Relaxed structures from a DFT study of HCl adsorbed on bare Pd(111)

They can include metastable forms and reference structures, such as a clean host or a free molecule. Learned potentials proposed many of the starting structures, and made any amorphous part.

A slab (ClHPd64), relaxed in r2SCAN+rVV10 with the first 32 atoms held:
66
Lattice="11.0037 0 0 -5.5019 9.5295 0 0 0 24" pbc="T T F"
Pd 0 1.589 5
Pd 2.751 1.589 5
Pd 5.503 1.589 5
Pd 8.254 1.589 5
Pd -1.375 3.971 5
Pd 1.375 3.971 5
Pd 4.127 3.971 5
Pd 6.878 3.971 5
Pd -2.751 6.354 5
Pd 0 6.354 5
Pd 2.751 6.354 5
Pd 5.503 6.354 5
Pd -4.127 8.736 5
Pd -1.375 8.736 5
Pd 1.375 8.736 5
Pd 4.127 8.736 5
Pd 1.375 0.794 7.246
Pd 4.127 0.794 7.246
Pd 6.878 0.794 7.246
Pd 9.629 0.794 7.246
Pd 0 3.177 7.246
Pd 2.751 3.177 7.246
Pd 5.503 3.177 7.246
Pd 8.254 3.177 7.246
Pd -1.375 5.559 7.246
Pd 1.375 5.559 7.246
Pd 4.127 5.559 7.246
Pd 6.878 5.559 7.246
Pd -2.751 7.942 7.246
Pd 0 7.942 7.246
Pd 2.751 7.942 7.246
Pd 5.503 7.942 7.246
Pd 2.751 0.015 9.5
Pd 1.375 2.385 9.488
Pd 4.128 2.382 9.482
Pd 6.88 2.382 9.476
Pd 9.627 2.381 9.474
Pd -2.748 4.763 9.473
Pd 0.021 4.751 9.514
Pd 2.752 4.763 9.495
Pd 5.488 4.752 9.506
Pd -4.124 7.142 9.471
Pd -1.373 7.142 9.473
Pd 1.374 7.146 9.486
Pd 4.126 7.144 9.477
Pd -5.5 9.525 9.471
Pd -0.001 9.526 9.476
Pd 2.75 9.528 9.473
Pd 2.756 1.492 11.736
Pd -0.02 1.565 11.724
Pd 5.534 1.569 11.729
Pd 8.26 1.578 11.734
Pd -1.404 3.959 11.74
Pd 6.913 3.965 11.739
Pd -2.749 6.342 11.739
Pd 5.524 6.365 11.732
Pd -4.131 8.698 11.731
Pd -1.364 8.705 11.738
Pd 1.381 8.75 11.736
Pd 4.132 8.734 11.728
Pd 1.331 3.965 11.797
Pd 4.211 3.995 11.761
Pd -0.043 6.379 11.763
Pd 2.778 6.387 11.754
H 1.35 5.647 12.527
Cl 2.885 3.043 13.551

A slab (ClHPd64), relaxed in r2SCAN+rVV10 with the first 32 atoms held:
66
Lattice="11.0037 0 0 -5.5019 9.5295 0 0 0 24" pbc="T T F"
Pd 0 1.589 5
Pd 2.751 1.589 5
Pd 5.503 1.589 5
Pd 8.254 1.589 5
Pd -1.375 3.971 5
Pd 1.375 3.971 5
Pd 4.127 3.971 5
Pd 6.878 3.971 5
Pd -2.751 6.354 5
Pd 0 6.354 5
Pd 2.751 6.354 5
Pd 5.503 6.354 5
Pd -4.127 8.736 5
Pd -1.375 8.736 5
Pd 1.375 8.736 5
Pd 4.127 8.736 5
Pd 1.375 0.794 7.246
Pd 4.127 0.794 7.246
Pd 6.878 0.794 7.246
Pd 9.629 0.794 7.246
Pd 0 3.177 7.246
Pd 2.751 3.177 7.246
Pd 5.503 3.177 7.246
Pd 8.254 3.177 7.246
Pd -1.375 5.559 7.246
Pd 1.375 5.559 7.246
Pd 4.127 5.559 7.246
Pd 6.878 5.559 7.246
Pd -2.751 7.942 7.246
Pd 0 7.942 7.246
Pd 2.751 7.942 7.246
Pd 5.503 7.942 7.246
Pd 0.004 -0.001 9.472
Pd -1.372 2.382 9.474
Pd 1.377 2.382 9.472
Pd 4.126 2.382 9.476
Pd 6.882 2.38 9.472
Pd -2.748 4.762 9.485
Pd 0.001 4.782 9.513
Pd 2.751 4.762 9.475
Pd 5.502 4.763 9.474
Pd -4.122 7.145 9.479
Pd -1.372 7.144 9.497
Pd 1.373 7.142 9.488
Pd 4.13 7.146 9.475
Pd -2.731 9.518 9.508
Pd 0.002 9.527 9.481
Pd 2.74 9.517 9.499
Pd 0.015 1.582 11.736
Pd 2.74 1.611 11.742
Pd 5.509 1.617 11.723
Pd 8.28 1.6 11.73
Pd 1.406 3.942 11.74
Pd 4.133 3.971 11.736
Pd 6.864 3.962 11.733
Pd 2.78 6.334 11.728
Pd 5.5 6.347 11.738
Pd -4.147 8.735 11.741
Pd 4.167 8.732 11.736
Pd 1.459 8.778 11.738
Pd -1.374 3.912 11.756
Pd -2.796 6.348 11.755
Pd 0.029 6.3 11.802
Pd -1.437 8.788 11.756
H -1.444 5.485 12.528
Cl 0.05 8.109 13.547

A slab (ClHPd64), relaxed in r2SCAN+rVV10 with the first 32 atoms held:
66
Lattice="11.0037 0 0 -5.5019 9.5295 0 0 0 24" pbc="T T F"
Pd 0 1.589 5
Pd 2.751 1.589 5
Pd 5.503 1.589 5
Pd 8.254 1.589 5
Pd -1.375 3.971 5
Pd 1.375 3.971 5
Pd 4.127 3.971 5
Pd 6.878 3.971 5
Pd -2.751 6.354 5
Pd 0 6.354 5
Pd 2.751 6.354 5
Pd 5.503 6.354 5
Pd -4.127 8.736 5
Pd -1.375 8.736 5
Pd 1.375 8.736 5
Pd 4.127 8.736 5
Pd 1.375 0.794 7.246
Pd 4.127 0.794 7.246
Pd 6.878 0.794 7.246
Pd 9.629 0.794 7.246
Pd 0 3.177 7.246
Pd 2.751 3.177 7.246
Pd 5.503 3.177 7.246
Pd 8.254 3.177 7.246
Pd -1.375 5.559 7.246
Pd 1.375 5.559 7.246
Pd 4.127 5.559 7.246
Pd 6.878 5.559 7.246
Pd -2.751 7.942 7.246
Pd 0 7.942 7.246
Pd 2.751 7.942 7.246
Pd 5.503 7.942 7.246
Pd -1.365 2.383 9.477
Pd 1.385 2.381 9.476
Pd 4.137 2.381 9.478
Pd 6.888 2.381 9.477
Pd -2.74 4.764 9.485
Pd 0.012 4.767 9.489
Pd 2.763 4.762 9.479
Pd 5.514 4.765 9.48
Pd -4.114 7.145 9.485
Pd -1.367 7.142 9.492
Pd 1.371 7.135 9.508
Pd 4.136 7.143 9.478
Pd -5.491 9.526 9.477
Pd -2.741 9.527 9.477
Pd 0.011 9.527 9.478
Pd 2.761 9.524 9.475
Pd 0.032 1.572 11.735
Pd 2.78 1.578 11.733
Pd 5.531 1.584 11.734
Pd 8.283 1.579 11.73
Pd -1.35 3.939 11.732
Pd 1.416 3.947 11.731
Pd 4.16 3.962 11.736
Pd 6.903 3.957 11.737
Pd 2.805 6.347 11.737
Pd 5.54 6.345 11.744
Pd -4.099 8.724 11.74
Pd -1.351 8.744 11.728
Pd 1.421 8.745 11.734
Pd 4.163 8.728 11.736
Pd -2.732 6.341 11.79
Pd 0.057 6.351 11.791
H -1.865 6.249 13.227
Cl -0.548 6.199 14.124

A slab (ClHPd64), relaxed in rev-vdW-DF2 with the first 32 atoms held:
66
Lattice="11.0752 0 0 -5.5376 9.5914 0 0 0 24.156" pbc="T T F"
Pd 0 1.599 5.033
Pd 2.769 1.599 5.033
Pd 5.539 1.599 5.033
Pd 8.308 1.599 5.033
Pd -1.384 3.997 5.033
Pd 1.384 3.997 5.033
Pd 4.154 3.997 5.033
Pd 6.923 3.997 5.033
Pd -2.769 6.395 5.033
Pd 0 6.395 5.033
Pd 2.769 6.395 5.033
Pd 5.539 6.395 5.033
Pd -4.154 8.793 5.033
Pd -1.384 8.793 5.033
Pd 1.384 8.793 5.033
Pd 4.154 8.793 5.033
Pd 1.384 0.799 7.293
Pd 4.154 0.799 7.293
Pd 6.923 0.799 7.293
Pd 9.692 0.799 7.293
Pd 0 3.198 7.293
Pd 2.769 3.198 7.293
Pd 5.539 3.198 7.293
Pd 8.308 3.198 7.293
Pd -1.384 5.595 7.293
Pd 1.384 5.595 7.293
Pd 4.154 5.595 7.293
Pd 6.923 5.595 7.293
Pd -2.769 7.994 7.293
Pd 0 7.994 7.293
Pd 2.769 7.994 7.293
Pd 5.539 7.994 7.293
Pd 0.001 0.002 9.533
Pd 5.536 0.001 9.541
Pd -1.384 2.4 9.534
Pd 1.383 2.4 9.533
Pd 4.15 2.4 9.535
Pd 6.924 2.399 9.532
Pd -2.769 4.795 9.544
Pd 2.767 4.796 9.535
Pd 5.536 4.798 9.535
Pd -4.152 7.194 9.539
Pd 1.379 7.192 9.548
Pd 4.154 7.195 9.535
Pd -0.002 4.816 9.572
Pd -1.384 7.194 9.556
Pd -2.753 9.584 9.567
Pd 2.755 9.582 9.559
Pd 0.009 1.597 11.807
Pd 2.754 1.623 11.812
Pd 5.541 1.634 11.792
Pd 8.326 1.614 11.801
Pd -1.388 3.944 11.828
Pd 1.408 3.975 11.812
Pd 4.154 4.002 11.807
Pd 6.904 3.993 11.804
Pd -2.817 6.394 11.825
Pd 2.794 6.381 11.798
Pd 5.532 6.395 11.809
Pd -4.175 8.797 11.812
Pd -1.444 8.847 11.83
Pd 1.457 8.838 11.813
Pd 4.185 8.794 11.807
Pd 0.022 6.351 11.874
H -1.452 5.527 12.614
Cl 0.048 8.156 13.635

A slab (ClHPd64), relaxed in vdW-DF2 with the first 32 atoms held:
66
Lattice="11.5682 0 0 -5.7841 10.0183 0 0 0 25.2312" pbc="T T F"
Pd 0 1.671 5.256
Pd 2.892 1.671 5.256
Pd 5.785 1.671 5.256
Pd 8.677 1.671 5.256
Pd -1.446 4.175 5.256
Pd 1.445 4.175 5.256
Pd 4.339 4.175 5.256
Pd 7.231 4.175 5.256
Pd -2.892 6.68 5.256
Pd 0 6.68 5.256
Pd 2.892 6.68 5.256
Pd 5.785 6.68 5.256
Pd -4.339 9.184 5.256
Pd -1.446 9.184 5.256
Pd 1.445 9.184 5.256
Pd 4.339 9.184 5.256
Pd 1.445 0.835 7.618
Pd 4.339 0.835 7.618
Pd 7.231 0.835 7.618
Pd 10.123 0.835 7.618
Pd 0 3.34 7.618
Pd 2.892 3.34 7.618
Pd 5.785 3.34 7.618
Pd 8.677 3.34 7.618
Pd -1.446 5.844 7.618
Pd 1.445 5.844 7.618
Pd 4.339 5.844 7.618
Pd 7.231 5.844 7.618
Pd -2.892 8.349 7.618
Pd 0 8.349 7.618
Pd 2.892 8.349 7.618
Pd 5.785 8.349 7.618
Pd 0.002 0.003 9.954
Pd -1.445 2.506 9.953
Pd 1.445 2.507 9.952
Pd 4.334 2.508 9.954
Pd 7.234 2.506 9.952
Pd -2.891 5.011 9.966
Pd -0.002 5.031 9.998
Pd 2.888 5.012 9.954
Pd 5.782 5.012 9.954
Pd -4.337 7.517 9.959
Pd -1.443 7.515 9.981
Pd 1.44 7.515 9.971
Pd 4.338 7.518 9.956
Pd -2.872 10.009 9.997
Pd 0 10.017 9.964
Pd 2.876 10.008 9.989
Pd 0.012 1.67 12.329
Pd 2.875 1.705 12.337
Pd 5.788 1.717 12.305
Pd 8.704 1.692 12.324
Pd 1.479 4.147 12.333
Pd 4.342 4.182 12.327
Pd 7.209 4.173 12.321
Pd 2.922 6.663 12.316
Pd 5.777 6.679 12.331
Pd -4.368 9.189 12.338
Pd 1.546 9.243 12.34
Pd 4.381 9.186 12.331
Pd -1.445 4.11 12.357
Pd 0.038 6.612 12.403
Pd -2.953 6.682 12.353
Pd -1.532 9.258 12.356
H -1.52 5.786 13.03
Cl 0.041 8.559 14.224

A slab (ClHPd64), relaxed in RPBE with the first 32 atoms held:
66
Lattice="11.2557 0 0 -5.6278 9.7477 0 0 0 24.5496" pbc="T T F"
Pd 0 1.625 5.114
Pd 2.814 1.625 5.114
Pd 5.629 1.625 5.114
Pd 8.443 1.625 5.114
Pd -1.406 4.062 5.114
Pd 1.407 4.062 5.114
Pd 4.221 4.062 5.114
Pd 7.036 4.062 5.114
Pd -2.814 6.5 5.114
Pd 0 6.5 5.114
Pd 2.814 6.5 5.114
Pd 5.629 6.5 5.114
Pd -4.221 8.936 5.114
Pd -1.407 8.936 5.114
Pd 1.407 8.936 5.114
Pd 4.221 8.936 5.114
Pd 1.407 0.812 7.412
Pd 4.221 0.812 7.412
Pd 7.035 0.812 7.412
Pd 9.85 0.812 7.412
Pd 0 3.25 7.412
Pd 2.814 3.25 7.412
Pd 5.629 3.25 7.412
Pd 8.443 3.25 7.412
Pd -1.407 5.686 7.412
Pd 1.406 5.686 7.412
Pd 4.221 5.686 7.412
Pd 7.035 5.686 7.412
Pd -2.814 8.124 7.412
Pd 0 8.124 7.412
Pd 2.814 8.124 7.412
Pd 5.629 8.124 7.412
Pd 0 0.003 9.685
Pd 5.626 0.001 9.696
Pd -1.408 2.44 9.685
Pd 1.404 2.441 9.684
Pd 4.216 2.441 9.686
Pd 7.035 2.439 9.683
Pd -0.003 4.897 9.726
Pd 2.81 4.876 9.686
Pd 5.625 4.877 9.686
Pd 8.44 4.875 9.695
Pd -4.22 7.313 9.69
Pd -1.407 7.313 9.711
Pd 1.4 7.311 9.703
Pd 4.22 7.314 9.687
Pd -2.796 9.739 9.723
Pd 2.795 9.738 9.716
Pd 0.005 1.628 11.992
Pd 8.46 1.645 11.985
Pd 2.795 1.654 11.996
Pd 5.628 1.669 11.976
Pd -1.413 4.017 12.017
Pd 1.429 4.043 11.996
Pd 4.218 4.071 11.992
Pd 7.012 4.061 11.989
Pd -2.864 6.497 12.015
Pd 2.837 6.486 11.982
Pd 5.62 6.502 11.994
Pd -4.245 8.942 11.997
Pd 4.251 8.941 11.992
Pd -1.468 8.997 12.029
Pd 1.475 8.982 12.013
Pd 0.015 6.458 12.076
H -1.474 5.626 12.764
Cl 0.048 8.317 13.871
